Relaxed structures: Fm-3m CsH(100) on Fd-3m Si(100)

4 cells of CsH(100) on 5 of Si(100), with [01-1] along [01-3]; the film is strained by −3.8% and −3.8% in the plane and −0.3% along its normal. The learned potential PET-MAD placed the film on the substrate, for up to three pairs of terminations. DFT then relaxed up to 6 Å on each side of the interface, with the rest of the substrate held and the rest of the film rigid, and the same atoms of each slab alone.

The interface (24 Cs, 34 H and 85 Si atoms), relaxed in r2SCAN+rVV10:
143
Lattice="3.8403 7.6806 0 -7.6806 3.8403 0 0 0 56" pbc="T T F"
H -1.918 1.659 6.692
H -5.758 5.5 6.692
H -1.918 5.5 6.692
H 1.923 5.5 6.692
H -1.918 9.34 6.692
H -5.766 3.691 7.842
H -1.926 3.691 7.842
H -5.766 7.531 7.842
H -1.926 7.531 7.842
H 1.915 7.531 7.842
Si -1.921 2.223 8.065
Si -5.761 6.063 8.065
Si -1.92 6.063 8.065
Si 1.92 6.063 8.065
Si -1.921 9.904 8.065
Si -0.001 1.895 9.357
Si -3.842 5.736 9.357
Si -0.001 5.736 9.357
Si -3.842 9.576 9.357
Si -0.001 9.576 9.357
Si -3.84 3.818 10.713
Si 0 3.818 10.713
Si -3.84 7.658 10.713
Si 0 7.658 10.713
Si -3.84 11.498 10.713
Si -5.761 3.842 12.069
Si -1.921 3.842 12.069
Si 1.92 3.842 12.069
Si -1.921 7.683 12.069
Si 1.92 7.683 12.069
Si -1.92 1.92 13.424
Si -5.76 5.76 13.424
Si -1.92 5.76 13.424
Si 1.92 5.76 13.424
Si -1.92 9.601 13.424
Si -3.84 1.92 14.781
Si 0 1.92 14.781
Si -3.84 5.76 14.781
Si 0 5.76 14.781
Si -3.84 9.601 14.781
Si 0 0 16.139
Si -3.84 3.84 16.139
Si 0 3.84 16.139
Si -3.84 7.681 16.139
Si 0 7.681 16.139
Si -5.76 3.84 17.497
Si -1.92 3.84 17.497
Si 1.92 3.84 17.497
Si -1.92 7.681 17.497
Si 1.92 7.681 17.497
Si -1.92 1.92 18.855
Si -5.76 5.76 18.855
Si -1.92 5.76 18.855
Si 1.92 5.76 18.855
Si -1.92 9.601 18.855
Si -3.84 1.92 20.212
Si 0 1.92 20.212
Si -3.84 5.76 20.212
Si 0 5.76 20.212
Si -3.84 9.601 20.212
Si 0 0 21.57
Si -3.84 3.84 21.57
Si 0 3.84 21.57
Si -3.84 7.681 21.57
Si 0 7.681 21.57
Si -5.76 3.84 22.928
Si -1.92 3.84 22.928
Si 1.92 3.84 22.928
Si -1.92 7.681 22.928
Si 1.92 7.681 22.928
Si -1.92 1.92 24.286
Si -5.76 5.76 24.286
Si -1.92 5.76 24.286
Si 1.92 5.76 24.286
Si -1.92 9.601 24.286
Si 0 5.686 25.634
Si -3.828 5.817 25.634
Si -0.006 9.525 25.637
Si -3.844 9.666 25.648
Si -0.001 1.927 25.704
Si -3.835 3.831 26.886
Si -0.032 7.566 27.005
Si -3.795 7.77 27.012
Si -0.017 3.834 27.108
Si -7.669 3.856 27.107
Si -5.661 3.769 28.384
Si -2.018 3.94 28.406
Si 1.943 3.983 28.438
Si 1.864 7.537 28.433
Si -1.911 7.68 28.429
Si -2.871 1.892 29.143
Si -4.788 5.811 29.113
Si -1.287 9.575 29.715
Si -2.563 5.807 29.765
Si 2.697 5.763 29.757
Cs -1.481 2.724 32.737
Cs 0.377 6.601 32.765
H 1.428 3.685 32.891
Cs -5.301 4.538 32.873
Cs -3.316 8.426 32.952
H 3.294 7.522 33.123
H -2.427 5.531 33.241
H -0.45 9.436 33.308
Cs 1.42 3.633 36.092
H -1.438 2.674 36.18
H -5.316 4.592 36.167
H 0.449 6.492 36.172
Cs 3.32 7.467 36.184
H -3.382 8.425 36.218
Cs -2.425 5.536 36.257
Cs -0.484 9.386 36.267
Cs -1.458 2.663 39.361
H 1.422 3.623 39.361
Cs -5.298 4.583 39.361
H -2.418 5.543 39.361
Cs 0.462 6.503 39.361
H 3.342 7.463 39.361
Cs -3.378 8.424 39.361
H -0.498 9.384 39.361
H -1.458 2.663 42.509
Cs 1.422 3.623 42.509
H -5.298 4.583 42.509
Cs -2.418 5.543 42.509
H 0.462 6.503 42.509
Cs 3.342 7.463 42.509
H -3.378 8.424 42.509
Cs -0.498 9.384 42.509
Cs -1.456 2.667 45.677
H 1.424 3.629 45.738
Cs -5.296 4.587 45.677
H -2.416 5.549 45.738
Cs 0.464 6.507 45.677
H 3.344 7.469 45.738
Cs -3.376 8.428 45.677
H -0.496 9.389 45.738
H -1.482 2.646 48.751
H -5.322 4.566 48.751
H 0.438 6.486 48.751
H -3.402 8.406 48.751
Cs 1.407 3.612 48.877
Cs -2.433 5.532 48.877
Cs 3.328 7.452 48.877
Cs -0.513 9.373 48.877

The strained slab of Fm-3m CsH(100) alone (24 Cs and 24 H atoms), relaxed in r2SCAN+rVV10:
48
Lattice="3.8403 7.6806 0 -7.6806 3.8403 0 0 0 30.24" pbc="T T F"
Cs -1.48 2.587 7.213
Cs -5.322 4.536 7.211
Cs 0.441 6.455 7.151
H 1.381 3.57 7.32
H 3.324 7.375 7.336
Cs -3.397 8.342 7.266
H -0.532 9.322 7.334
H -2.433 5.447 7.354
H 0.454 6.483 10.324
H -1.457 2.593 10.374
Cs 1.406 3.602 10.394
H -5.309 4.565 10.354
Cs -2.403 5.476 10.426
Cs 3.342 7.407 10.416
H -3.381 8.355 10.379
Cs -0.504 9.355 10.405
Cs -1.435 2.629 13.574
H 1.445 3.589 13.574
Cs -5.275 4.549 13.574
H -2.395 5.509 13.574
Cs 0.485 6.469 13.574
H 3.365 7.429 13.574
Cs -3.355 8.389 13.574
H -0.475 9.35 13.574
H -1.435 2.629 16.722
Cs 1.445 3.589 16.722
H -5.275 4.549 16.722
Cs -2.395 5.509 16.722
H 0.485 6.469 16.722
Cs 3.365 7.429 16.722
H -3.355 8.389 16.722
Cs -0.475 9.35 16.722
Cs -1.433 2.633 19.89
Cs -5.273 4.553 19.89
Cs 0.487 6.473 19.89
Cs -3.353 8.393 19.89
H 1.447 3.595 19.951
H -2.393 5.515 19.951
H 3.367 7.435 19.951
H -0.473 9.355 19.951
H -1.459 2.611 22.963
H -5.3 4.532 22.963
H 0.461 6.452 22.963
H -3.379 8.372 22.963
Cs 1.43 3.578 23.09
Cs -2.41 5.498 23.09
Cs 3.351 7.418 23.09
Cs -0.49 9.338 23.09
